Relaxed surfaces of CaFe6Al6 (Immm)

Miller indices refer to the conventional cell with roughly a = 5.0 Å, b = 8.6 Å, c = 8.7 Å. A slab's termination, or an adsorbate's site, needn't be the most stable one. Unless it was free, the lattice is the bulk crystal's, which may come from another functional.

A (010) slab (18 Al, 3 Ca and 18 Fe atoms, net moment 37.8 μB), relaxed in r2SCAN with the first 13 atoms held:
39
Lattice="4.9771 0 0 0 8.6387 0 0 0 26.4813" pbc="T T F"
Al 2.489 1.329 11.806
Al 0 2.651 11.806
Ca 2.489 4.319 11.806
Al 0 5.988 11.806
Al 2.489 7.309 11.806
Al 0 0 13.234
Fe 0 4.319 13.894
Fe 2.489 0 14.015
Fe 1.244 2.16 13.954
Fe 3.733 2.16 13.954
Fe 1.244 6.479 13.954
Fe 3.733 6.479 13.954
Al 2.489 4.319 14.675
Ca 0 0 6.942
Al 2.489 1.662 7.586
Al 0 2.985 7.622
Al 0 5.654 7.622
Al 2.489 6.977 7.586
Al 2.489 4.319 8.903
Fe 2.489 0 9.603
Fe 1.257 2.17 9.691
Fe 3.72 2.17 9.691
Fe 1.257 6.469 9.691
Fe 3.72 6.469 9.691
Fe 0 4.319 9.772
Al 0 0 10.146
Ca 0 0 16.142
Al 2.489 1.718 16.076
Al 0 2.998 16.076
Al 0 5.641 16.076
Al 2.489 6.92 16.076
Al 2.489 4.319 17.735
Fe 2.489 0 18.116
Fe 1.209 2.111 18.223
Fe 3.768 2.111 18.223
Fe 1.209 6.527 18.223
Fe 3.768 6.527 18.223
Fe 0 4.319 18.344
Al 0 0 19.074

A (101) slab (18 Al, 3 Ca and 18 Fe atoms, net moment 39.9 μB), relaxed in r2SCAN with the first 13 atoms held:
39
Lattice="6.5808 0 0 -0.9712 6.5088 0 0 0 26.6341" pbc="T T F"
Al 4.545 1.755 11.823
Al 0.991 4.817 11.992
Fe 2.349 0.811 12.655
Fe 0.422 2.392 12.655
Fe 5.154 4.065 12.655
Fe 3.306 5.739 12.655
Al 2.736 3.314 13.319
Al -0.817 6.376 13.488
Fe 1.408 1.622 14.812
Ca 4.699 1.622 14.812
Al -0.009 3.795 14.812
Fe 4.213 4.876 14.812
Al 1.855 5.958 14.812
Al 6.575 0.005 7.61
Al 2.802 3.257 7.877
Fe 2.294 0.809 8.365
Fe 0.469 2.392 8.381
Fe 5.148 4.121 8.365
Fe 3.313 5.692 8.381
Al 4.632 1.68 8.969
Al 0.986 4.822 9.017
Fe 3.285 0.001 10.461
Ca 6.577 0.004 10.537
Al 1.888 2.206 10.544
Fe 6.094 3.26 10.461
Al 3.706 4.315 10.544
Al 2.68 3.362 16.195
Al -0.889 6.438 16.294
Fe 2.42 0.867 16.965
Fe 0.467 2.451 16.959
Fe 5.109 3.987 16.965
Fe 3.254 5.685 16.959
Al 0.871 4.921 17.605
Al 4.844 1.497 17.821
Al 0.894 0.981 18.972
Fe -0.437 3.271 19.033
Al 4.771 5.48 18.972
Fe 2.31 6.458 19.033
Ca 2.811 3.249 19.438

A (123) slab (30 Al, 5 Ca and 30 Fe atoms, net moment 67.4 μB), relaxed in r2SCAN with the first 19 atoms held:
65
Lattice="6.5808 0 0 -1.8454 13.0196 0 0 0 25.7996" pbc="T T F"
Al 5.516 2.684 10.915
Al 0.98 10.576 11.46
Fe 6.125 0.402 11.822
Fe 5.203 6.912 11.822
Al 2.844 3.248 12.183
Al 4.889 11.139 12.729
Al 1.963 0.278 12.817
Fe 0.486 2.438 12.9
Fe 3.275 5.727 12.869
Fe -0.437 8.948 12.9
Ca 2.853 8.948 12.9
Fe 2.432 12.168 12.93
Al 5.59 4.597 12.983
Al 0.817 6.756 13.071
Al 4.708 1.628 13.616
Fe 1.427 4.474 13.978
Fe 0.504 10.984 13.978
Al 4.726 7.32 14.339
Al 2.036 2.191 14.885
Fe -0.469 11.783 7.637
Al 3.72 8.117 8.025
Ca 5.519 0.91 8.132
Al 1.209 3.02 8.355
Al 3.168 5.307 8.484
Fe 2.354 0.778 8.629
Fe 1.406 7.256 8.631
Al -0.052 9.407 8.615
Fe 4.241 10.578 8.578
Fe 5.388 4.071 8.73
Al 1.734 11.567 8.793
Al 5.578 6.628 9.309
Fe 3.346 2.877 9.599
Fe 2.344 9.335 9.662
Al -1.011 12.282 10.016
Al 2.984 7.068 10.632
Fe 1.409 1.668 10.684
Ca 0.976 4.896 10.69
Fe 4.304 4.883 10.745
Al 4.813 9.219 10.669
Fe 3.326 11.363 10.74
Al 3.759 0.535 10.788
Fe 0.543 8.073 10.759
Al 3.808 4.348 14.984
Fe 5.144 9.823 15.023
Fe -0.406 3.216 15.123
Fe 2.361 6.514 15.073
Al 0.878 8.662 15.11
Fe 1.415 13.016 15.058
Ca 4.725 12.999 15.096
Al 2.694 10.821 15.193
Al 0.075 5.663 15.815
Fe 4.195 2.038 16.169
Fe 3.372 8.517 16.151
Al 0.079 11.313 16.519
Al 4.07 6.319 17.004
Fe 2.194 0.823 17.095
Fe 5.17 4.051 17.129
Fe 1.556 7.305 17.199
Al -0.79 8.569 17.166
Fe 4.231 10.624 17.189
Al 2.607 12.628 17.342
Al -0.239 1.87 17.423
Ca 2.069 3.974 17.584
Al 1.906 9.708 17.75
Fe -1.413 12.594 18.137

A (011) slab (12 Al, 2 Ca and 12 Fe atoms, net moment 26.5 μB), relaxed in r2SCAN with the first 9 atoms held:
26
Lattice="4.9771 0 0 2.4885 6.0922 0 0 0 26.0278" pbc="T T F"
Fe 2.489 1.472 10.946
Al 4.977 4.909 11.249
Ca 0 0 12.426
Fe 1.244 3.046 12.426
Fe 3.733 3.046 12.426
Al 2.489 1.183 13.602
Fe 4.977 4.62 13.906
Al 4.977 2.12 14.534
Al 2.489 4.069 14.46
Al 4.977 1.302 7.682
Fe 2.489 4.659 7.857
Al 4.977 4.07 8.343
Al 2.489 2.073 8.448
Fe 3.732 6.076 9.366
Fe 6.222 6.076 9.366
Al 2.489 3.955 10.331
Al 4.977 2.06 10.389
Fe 1.241 0.023 15.453
Fe 3.736 0.023 15.453
Al 4.977 4.064 16.407
Al 2.489 1.963 16.486
Fe 4.977 1.503 17.044
Al 2.489 4.941 17.277
Fe 3.734 3.06 18.424
Fe 6.22 3.06 18.424
Ca 2.489 0.042 18.858

A (110) slab (18 Al, 3 Ca and 18 Fe atoms, net moment 40.1 μB), relaxed in r2SCAN with the first 13 atoms held:
39
Lattice="6.5808 0 0 0.9108 6.5175 0 0 0 26.8332" pbc="T T F"
Fe 5.188 4.513 11.817
Al 1.873 1.629 12.148
Al 4.545 0.44 12.863
Fe 6.095 2.44 12.863
Al 1.065 4.44 12.863
Fe 3.26 5.699 12.863
Al 3.737 3.251 13.579
Fe 0.422 0.367 13.909
Al 2.736 0.619 15.016
Fe 5.154 1.621 15.016
Al 0.991 2.624 15.016
Fe 2.319 4.88 15.016
Ca 5.61 4.88 15.016
Fe 7.216 6.278 7.738
Al 3.662 3.186 8.104
Al 6.339 2.238 8.47
Al 3.094 5.968 8.47
Fe 4.276 0.81 8.628
Fe 1.394 4.123 8.628
Al 5.568 4.844 9.21
Fe 2.172 1.889 9.525
Ca 0.007 0.006 10.647
Fe 3.303 0.002 10.708
Al 4.604 2.249 10.746
Fe 0.459 3.271 10.708
Al 2.865 4.249 10.746
Fe 3.311 2.881 16.115
Al 0.009 0.008 16.475
Fe 4.193 0.793 17.169
Al 5.699 2.837 17.18
Fe 1.366 4.043 17.169
Al 3.599 5.252 17.18
Al 1.901 1.654 17.896
Fe 6.029 5.245 18.233
Al 5.752 1.023 19.19
Al 1.81 5.555 19.19
Fe 3.332 0.025 19.265
Fe 0.486 3.297 19.265
Ca 3.875 3.371 19.724

A (001) slab (18 Al, 3 Ca and 18 Fe atoms, net moment 39.8 μB), relaxed in r2SCAN with the first 13 atoms held:
39
Lattice="4.9771 0 0 0 8.5925 0 0 0 26.6488" pbc="T T F"
Al 2.489 4.296 11.829
Al 2.489 0 12.168
Fe 1.244 2.148 12.66
Fe 3.733 2.148 12.66
Fe 1.244 6.444 12.66
Fe 3.733 6.444 12.66
Al 0 4.296 13.151
Al 0 0 13.49
Al 2.489 1.427 14.819
Fe 0 2.209 14.819
Ca 2.489 4.296 14.819
Fe 0 6.384 14.819
Al 2.489 7.165 14.819
Al 0 0 7.562
Al 0 4.296 7.925
Fe 1.207 2.139 8.361
Fe 3.77 2.139 8.361
Fe 1.207 6.454 8.361
Fe 3.77 6.454 8.361
Al 2.489 0 8.763
Al 2.489 4.296 9.067
Ca 0 0 10.513
Fe 2.489 2.075 10.462
Al 0 2.899 10.533
Al 0 5.694 10.533
Fe 2.489 6.518 10.462
Al 0 0 16.2
Al 0 4.296 16.445
Fe 1.255 2.148 16.959
Fe 3.722 2.148 16.959
Fe 1.255 6.444 16.959
Fe 3.722 6.444 16.959
Al 2.489 0 17.471
Al 2.489 4.296 17.899
Fe 2.489 2.055 19.032
Al 0 2.96 19.004
Al 0 5.632 19.004
Fe 2.489 6.537 19.032
Ca 0 0 19.488

A (123) slab (30 Al, 5 Ca and 30 Fe atoms, net moment 67.4 μB), relaxed in r2SCAN with the first 23 atoms held:
65
Lattice="6.5808 0 0 -1.8454 13.0196 0 0 0 25.4379" pbc="T T F"
Ca 0 0 10.744
Fe 3.29 0 10.744
Fe 2.368 6.51 10.744
Fe -0.422 3.221 10.774
Al 0.891 8.669 10.827
Al 2.699 10.828 10.915
Al 0.009 5.7 11.46
Fe 4.231 2.036 11.822
Fe 3.309 8.546 11.822
Al 0.027 11.392 12.183
Al 3.918 6.263 12.729
Al -0.854 8.422 12.817
Fe 2.304 0.851 12.869
Ca 1.882 4.072 12.9
Fe 5.172 4.072 12.9
Fe 1.46 7.292 12.93
Fe 4.25 10.582 12.9
Al 2.773 12.741 12.983
Al -0.154 1.881 13.071
Al 1.891 9.772 13.616
Fe -0.467 6.108 13.978
Fe -1.39 12.618 13.978
Al 3.755 2.444 14.339
Fe 5.148 6.907 7.64
Fe 6.141 0.417 7.688
Al 2.802 3.302 8.072
Ca 2.687 9.024 8.161
Al 4.971 11.138 8.387
Al 2.1 0.385 8.47
Fe 0.489 2.412 8.628
Al 5.565 4.515 8.606
Fe 3.281 5.724 8.591
Fe -0.466 8.912 8.636
Fe 2.525 12.189 8.708
Al 0.76 6.68 8.798
Al 4.651 1.713 9.291
Fe 0.523 10.984 9.647
Fe 1.388 4.483 9.692
Al 4.612 7.404 10.03
Al 2.022 2.194 10.621
Al 3.85 4.351 10.671
Fe 5.147 9.816 10.688
Al -0.794 10.372 14.89
Fe 4.187 4.96 15.043
Fe 0.428 8.15 15.05
Al 0.99 12.497 14.992
Fe 1.389 1.648 15.083
Al -0.08 3.795 15.112
Ca 3.751 8.13 15.103
Fe 3.334 11.37 15.122
Al 1.742 5.954 15.176
Al 5.682 0.8 15.835
Fe 2.417 3.672 16.181
Fe 1.377 10.153 16.199
Al -0.85 6.42 16.487
Al 3.086 1.435 17.003
Fe -0.66 8.953 17.062
Fe 2.358 12.179 17.141
Fe 0.6 2.461 17.207
Al 4.838 3.672 17.161
Fe 3.325 5.776 17.179
Al 1.547 7.715 17.31
Al 3.522 9.982 17.443
Ca -0.765 12.102 17.595
Al 0.969 4.899 17.778

A (132) slab (30 Al, 5 Ca and 30 Fe atoms, net moment 66.6 μB), relaxed in r2SCAN with the first 21 atoms held:
65
Lattice="6.5808 0 0 1.9059 13.0414 0 0 0 25.7816" pbc="T T F"
Al 5.824 7.876 10.983
Fe 1.393 2.658 11.231
Al 5.751 10.661 11.401
Fe 0.486 0.41 11.815
Fe 1.439 6.931 11.815
Al 3.707 3.2 12.228
Fe 8.065 11.204 12.398
Al 3.634 5.986 12.646
Al 4.708 0.274 12.887
Fe 6.125 2.447 12.891
Al 0.962 4.62 12.894
Ca 3.788 8.968 12.891
Fe 7.078 8.968 12.891
Al 3.942 11.949 13.136
Fe 6.092 6.731 13.383
Al 1.963 1.694 13.553
Fe 5.184 4.484 13.967
Fe 6.137 11.004 13.967
Al 1.825 7.274 14.381
Fe 4.277 2.236 14.551
Al 1.752 10.06 14.798
Fe 7.008 11.798 7.589
Ca 1.046 0.794 8.062
Al 2.833 8.103 8.051
Fe 5.209 3.12 8.188
Al 2.625 10.758 8.387
Al 6.61 9.452 8.543
Fe 4.34 0.81 8.635
Al 3.548 5.201 8.569
Fe 5.14 7.26 8.611
Al 1.099 3.726 8.902
Fe 5.181 11.621 9.065
Al 1.036 6.635 9.301
Fe 3.338 2.871 9.642
Fe 4.302 9.364 9.618
Al 7.555 12.196 10.094
Fe 3.38 7.112 10.282
Al 5.601 1.9 10.474
Al 2.744 0.571 10.645
Ca 5.621 4.898 10.698
Al 1.899 9.24 10.706
Fe 3.345 11.394 10.738
Fe 2.335 4.885 10.76
Fe 3.293 0.005 15.016
Al 2.914 4.327 15.104
Fe 4.249 6.524 15.062
Al 5.685 8.693 15.061
Ca 1.942 13.039 15.058
Al 6.678 3.016 15.295
Fe 4.206 10.815 15.506
Al 6.642 5.751 15.696
Fe 2.334 2.033 16.139
Fe 3.252 8.559 16.126
Al 6.534 11.33 16.515
Fe 2.43 6.317 16.733
Al 4.531 1.097 16.914
Fe 1.432 4.063 17.145
Al 7.504 8.489 17.182
Fe 2.386 10.645 17.181
Al 3.943 12.72 17.233
Al 4.988 7.222 17.342
Fe 0.42 1.776 17.561
Ca 4.652 4.073 17.636
Al 4.736 9.789 17.702
Fe 8.13 12.68 18.129

A (121) slab (24 Al, 4 Ca and 24 Fe atoms, net moment 53 μB), relaxed in r2SCAN with the first 18 atoms held:
52
Lattice="6.5808 0 0 -2.7929 9.2222 0 0 0 26.3035" pbc="T T F"
Fe 2.349 1.73 11.141
Fe 4.243 6.341 11.141
Al 0.081 5.454 11.61
Al 4.545 0.617 11.729
Al -0.92 8.453 11.652
Fe 0.422 1.17 12.62
Fe 1.408 3.459 12.663
Ca 4.699 3.459 12.663
Fe 2.395 5.748 12.706
Fe 3.302 8.07 12.663
Al -1.728 6.302 13.597
Al 2.736 1.464 13.717
Al 0.944 7.687 13.674
Fe 5.154 0.577 14.185
Fe 0.467 5.189 14.185
Al -0.009 2.69 14.696
Al -1.802 8.913 14.653
Al 2.663 4.076 14.773
Al 4.278 1.018 7.547
Al -0.709 8.506 7.556
Al 3.682 3.82 7.803
Fe -0.534 2.858 8.114
Fe 1.474 7.599 8.157
Al 0.935 5.048 8.511
Al 1.914 2.051 8.63
Al 3.683 6.361 8.622
Ca 6.504 0.016 9.521
Fe -0.466 6.942 9.528
Fe -1.371 4.6 9.597
Fe 4.286 2.281 9.725
Fe 0.491 9.221 9.652
Al 0.154 2.829 10.575
Al 2.806 4.249 10.602
Al 1.845 7.214 10.685
Fe 5.09 4.639 15.64
Fe 4.199 2.312 15.684
Fe -0.476 6.922 15.703
Ca 2.842 6.913 15.736
Fe 0.535 9.189 15.778
Al 5.708 0.572 16.636
Al 1.933 1.873 16.707
Al 0.814 4.929 16.72
Fe -1.431 8.627 17.246
Fe 3.235 4.043 17.271
Al 5.623 3.145 17.625
Al -1.746 6.069 17.771
Al 0.754 7.56 17.843
Fe 0.431 1.183 18.648
Fe 3.239 8.084 18.59
Fe 1.352 3.425 18.691
Fe 2.428 5.777 18.664
Ca 3.68 1.221 19.132

A (103) slab (30 Al, 5 Ca and 30 Fe atoms, net moment 66.7 μB), relaxed in r2SCAN with the first 26 atoms held:
65
Lattice="8.5925 0 0 -4.2963 8.6251 0 0 0 26.4338" pbc="T T F"
Fe 2.088 2.154 11.446
Fe 6.505 2.154 11.446
Fe -2.148 6.467 11.446
Fe 2.148 6.467 11.446
Al 0 7.297 12.495
Al 4.296 1.488 12.597
Ca 0 4.308 12.693
Al 2.869 4.308 12.693
Al 5.724 4.308 12.693
Fe -2.148 8.621 12.693
Fe 2.148 8.621 12.693
Al 4.296 7.128 12.788
Al 0 1.319 12.89
Fe 2.148 2.149 13.939
Fe 6.444 2.149 13.939
Fe -2.088 6.462 13.939
Fe 2.088 6.462 13.939
Al 4.296 2.98 14.987
Al 4.296 5.796 15.089
Fe 2.148 4.303 15.185
Fe 6.444 4.303 15.185
Al -2.869 8.616 15.185
Ca 0 8.616 15.185
Al 2.869 8.616 15.185
Al 0 2.811 15.281
Al 0 5.627 15.383
Ca 4.296 4.187 7.479
Al 0 1.657 7.679
Al 4.296 7.32 7.679
Fe 2.107 0.014 7.787
Fe 6.485 0.014 7.787
Al 0 7.103 7.819
Al -1.273 4.351 7.912
Al 1.273 4.351 7.912
Al 4.296 1.156 8.086
Fe 2.159 2.151 8.945
Fe 6.434 2.151 8.945
Fe -2.229 6.478 8.908
Fe 2.229 6.478 8.908
Al 0 2.991 10.07
Al 0 5.809 10.122
Ca 0 0.037 10.237
Fe 2.168 4.316 10.214
Fe 6.424 4.316 10.214
Al -1.402 8.615 10.231
Al 1.402 8.615 10.231
Al 4.296 2.856 10.296
Al 4.296 5.637 10.33
Fe -2.158 6.452 16.446
Fe 2.158 6.452 16.446
Fe 2.231 2.145 16.46
Fe 6.361 2.145 16.46
Al 4.296 7.334 17.507
Al 0 1.401 17.594
Al -1.346 4.302 17.605
Al 1.346 4.302 17.605
Fe -2.132 8.604 17.646
Fe 2.132 8.604 17.646
Al 0 7.059 17.814
Ca 4.296 4.279 17.897
Al 4.296 1.231 17.957
Fe 2.08 2.142 18.823
Fe 6.512 2.142 18.823
Fe -2.231 6.454 18.813
Fe 2.231 6.454 18.813

A (112) slab (24 Al, 4 Ca and 24 Fe atoms, net moment 53.3 μB), relaxed in r2SCAN with the first 20 atoms held:
52
Lattice="6.5808 0 0 2.8533 9.2037 0 0 0 27.0645" pbc="T T F"
Ca 0 0 11.344
Fe 3.29 0 11.344
Fe 1.427 4.602 11.344
Al 2.036 2.17 11.691
Fe 6.159 3.124 12.128
Al 3.845 4.249 12.282
Al 4.726 7.284 12.362
Fe 4.231 1.727 12.869
Fe 2.368 6.329 12.869
Al 6.59 5.373 13.375
Al 7.472 8.409 13.455
Fe 2.304 0.33 13.61
Al 6.427 1.283 14.046
Ca 1.882 3.454 14.394
Fe 5.172 3.454 14.394
Fe 3.309 8.056 14.394
Al 3.918 5.624 14.741
Fe 8.041 6.577 15.177
Al 5.727 7.702 15.332
Al 3.755 1.534 15.412
Fe 1.195 2.736 7.612
Ca 7.304 5.903 7.933
Al 5.268 3.467 8.031
Fe 6.161 1.142 8.384
Fe 4.209 5.727 8.375
Al 3.023 7.905 8.64
Al 2.069 0.825 9.169
Fe 7.174 8.853 9.157
Al 2.762 3.888 9.315
Fe 7.066 2.853 9.812
Fe 5.214 7.459 9.788
Al 4.65 1.971 10.341
Al 5.619 4.956 10.397
Fe 3.262 6.081 10.539
Al 7.404 6.998 10.96
Fe 1.398 0.578 15.927
Fe 6.116 5.191 15.897
Al 8.501 8.792 16.396
Al 6.5 2.658 16.489
Fe 4.181 3.797 16.668
Al 1.786 4.756 16.993
Fe 2.382 2.3 17.432
Fe 7.039 6.906 17.43
Ca 3.813 6.939 17.746
Al 5.888 9.159 17.749
Fe 0.475 0.836 18.2
Al 4.783 1.941 18.445
Al 5.751 4.754 18.375
Fe 3.31 4.028 18.933
Fe 8.043 8.547 18.89
Al 0.986 3.05 19.326
Al 8.025 5.779 19.451

A (132) slab (30 Al, 5 Ca and 30 Fe atoms, net moment 66.9 μB), relaxed in r2SCAN with the first 25 atoms held:
65
Lattice="6.5808 0 0 1.9059 13.0414 0 0 0 25.3677" pbc="T T F"
Fe 4.21 10.805 10.817
Al 6.661 5.768 10.987
Fe 2.349 2.037 11.401
Fe 3.302 8.558 11.401
Al 6.524 11.348 11.815
Fe 2.395 6.31 11.984
Al 4.545 1.092 12.232
Fe 1.408 4.074 12.477
Ca 4.699 4.074 12.477
Al 7.525 8.421 12.473
Fe 2.361 10.595 12.477
Al 3.779 12.768 12.48
Al 4.853 7.056 12.722
Fe 0.422 1.838 12.97
Al 4.779 9.842 13.139
Fe 7.048 6.111 13.553
Fe 8.001 12.632 13.553
Al 2.736 2.38 13.967
Fe 7.094 10.384 14.137
Al 2.663 5.166 14.384
Fe 5.154 1.627 14.629
Al 6.572 3.8 14.633
Ca 2.817 8.148 14.629
Fe 6.107 8.148 14.629
Al 5.643 12.495 14.626
Al 3.721 3.248 7.666
Ca 3.813 8.975 7.727
Fe 8.057 11.299 7.802
Al 3.519 5.821 8.026
Al 4.466 0.307 8.158
Fe 6.057 2.37 8.191
Al 1.008 4.508 8.181
Fe 7.072 9.006 8.214
Al 3.93 11.903 8.477
Fe 6.058 6.715 8.624
Al 1.95 1.727 8.893
Fe 5.262 4.458 9.218
Fe 6.144 11.01 9.228
Al 1.849 7.291 9.669
Fe 4.289 2.217 9.871
Al 1.819 10.032 10.073
Al 5.571 8.715 10.249
Al 2.818 4.351 10.307
Fe 4.249 6.517 10.305
Fe 5.159 13.035 10.349
Ca 8.439 13.037 10.291
Al 6.738 2.96 10.593
Al 2.904 11.154 14.88
Fe 5.109 5.923 15.086
Al 0.938 0.85 15.268
Fe 4.191 3.658 15.717
Fe 5.137 10.178 15.727
Al 7.437 6.414 16.111
Fe 3.309 1.42 16.293
Al 7.339 9.252 16.507
Fe 3.286 5.766 16.745
Fe 4.166 12.255 16.729
Al 1.888 3.58 16.818
Al 4.833 7.829 16.816
Al 5.869 2.292 16.974
Fe 3.237 9.942 17.178
Ca 7.402 12.254 17.217
Al 5.587 4.937 17.314
Fe 2.453 7.774 17.717
Fe 1.476 1.25 17.773
